Relaxed crystal structures

CaAsN (Pnma), relaxed in r2SCAN:
{"group": "Pnma", "cell": {"a": 14.368, "b": 3.665, "c": 3.895}, "sites": [["As", "4c", 0.0471, 0.25, 0.1597], ["Ca", "4c", 0.3279, 0.25, 0.0845], ["N", "4c", 0.1673, 0.25, 0.0057]]}

CaBN (Pnma), relaxed in r2SCAN:
{"group": "Pnma", "cell": {"a": 4.773, "b": 3.566, "c": 10.103}, "sites": [["B", "4c", 0.2707, 0.25, 0.1789], ["Ca", "4c", 0.2762, 0.25, 0.886], ["N", "4c", -0.0188, 0.25, 0.2148]]}

CaAsN (Pnma), relaxed in r2SCAN:
{"group": "Pnma", "cell": {"a": 8.334, "b": 3.254, "c": 7.091}, "sites": [["As", "4c", 0.0173, 0.25, 0.18], ["Ca", "4c", 0.1921, 0.25, 0.5605], ["N", "4c", 0.4061, 0.25, 0.8198]]}

CaCuN (Pnma), relaxed in r2SCAN:
{"group": "Pnma", "cell": {"a": 8.675, "b": 3.393, "c": 5.963}, "sites": [["Cu", "4c", 0.0491, 0.25, 0.1282], ["Ca", "4c", 0.1621, 0.25, 0.5581], ["N", "4c", 0.3999, 0.25, 0.7796]]}
